Relaxed structures: Pnma Cd2GeAs4(001) on Pnna GeAsSe(001)

2 cells of Cd2GeAs4(001) on 2 of GeAsSe(001), with [110] along [100]; the film is strained by −0.4% and −2.9% in the plane and +1.8% along its normal. The learned potential PET-MAD placed the film on the substrate, for up to three pairs of terminations. DFT then relaxed up to 6 Å on each side of the interface, with the rest of the substrate held and the rest of the film rigid, and the same atoms of each slab alone.

The strained slab of Pnma Cd2GeAs4(001) alone (64 As, 32 Cd and 16 Ge atoms), relaxed in r2SCAN+rVV10:
112
Lattice="10.1823 0 0 0 10.1889 0 0 0 38.4" pbc="T T F"
As 5.047 1.25 7.033
As 7.704 3.905 7.033
As 10.138 6.344 7.034
As 2.615 9.001 7.034
Cd 9.354 2.222 8.163
Cd 1.638 4.694 8.162
Cd 4.263 7.316 8.164
Cd 6.729 9.789 8.162
As 3.101 0.76 8.412
Ge 5.866 3.087 8.385
As 8.191 5.853 8.412
Ge 0.776 8.182 8.385
As 4.183 4.771 8.914
As 9.273 9.866 8.914
As 0.584 3.282 10.183
As 5.675 8.377 10.184
As 6.747 2.204 10.526
As 1.657 7.298 10.526
Ge 9.087 4.959 10.554
Ge 3.995 10.054 10.555
Cd 0.123 0.851 11.184
Cd 3.005 3.757 11.201
Cd 5.215 5.946 11.184
Cd 8.096 8.851 11.201
As 4.717 1.817 11.782
As 7.143 4.229 11.787
As 9.809 6.912 11.782
As 2.051 9.323 11.787
As 9.727 1.687 13.667
As 2.159 4.361 13.676
As 4.636 6.781 13.667
As 7.25 9.456 13.676
Cd 5.452 1.158 14.265
Cd 7.847 3.473 14.256
Cd 0.361 6.253 14.265
Cd 2.756 8.567 14.256
Ge 1.475 2.411 14.927
As 4.211 4.747 14.918
Ge 6.566 7.505 14.927
As 9.302 9.841 14.918
As 3.122 0.73 15.484
As 8.213 5.825 15.484
As 6.689 2.29 16.441
As 1.597 7.384 16.441
Ge 8.331 0.597 16.988
As 0.502 3.36 16.991
Ge 3.24 5.691 16.988
As 5.593 8.454 16.991
Cd 4.356 1.875 17.658
Cd 7.049 4.643 17.664
Cd 9.447 6.969 17.658
Cd 1.958 9.738 17.664
As 0.076 1.331 18.248
As 2.547 3.75 18.248
As 5.167 6.426 18.248
As 7.639 8.844 18.248
As 5.092 1.204 20.151
As 7.714 3.877 20.151
As 0.001 6.298 20.151
As 2.623 8.972 20.151
Cd 9.596 2.094 20.739
Cd 1.807 4.417 20.74
Cd 4.505 7.188 20.739
Cd 6.898 9.511 20.74
As 3.043 0.819 21.401
Ge 5.78 3.153 21.406
As 8.134 5.913 21.401
Ge 0.689 8.247 21.406
As 4.135 4.837 21.959
As 9.226 9.931 21.959
As 0.573 3.284 22.915
As 5.664 8.378 22.915
As 6.757 2.207 23.472
Ge 9.112 4.97 23.468
As 1.666 7.302 23.472
Ge 4.02 10.065 23.468
Cd 0.215 0.927 24.139
Cd 2.903 3.7 24.14
Cd 5.306 6.022 24.139
Cd 7.994 8.795 24.14
As 4.713 1.819 24.726
As 7.185 4.237 24.728
As 9.804 6.913 24.726
As 2.094 9.331 24.728
As 9.693 1.687 26.591
As 2.159 4.354 26.606
As 4.602 6.782 26.591
As 7.251 9.449 26.606
Cd 5.513 1.169 27.192
Cd 7.796 3.425 27.199
Cd 0.422 6.264 27.192
Cd 2.705 8.52 27.199
Ge 1.432 2.419 27.848
As 4.21 4.737 27.834
Ge 6.523 7.514 27.848
As 9.301 9.832 27.834
As 3.111 0.742 28.256
As 8.202 5.836 28.256
As 6.741 2.21 29.433
As 1.65 7.305 29.433
Ge 8.421 0.528 29.985
As 0.548 3.312 29.983
Ge 3.33 5.622 29.985
As 5.639 8.406 29.983
Cd 4.224 2.17 30.229
Cd 6.784 4.73 30.242
Cd 9.316 7.264 30.229
Cd 1.693 9.825 30.242
As 0.06 1.351 31.346
As 2.512 3.796 31.345
As 5.152 6.445 31.346
As 7.603 8.89 31.345
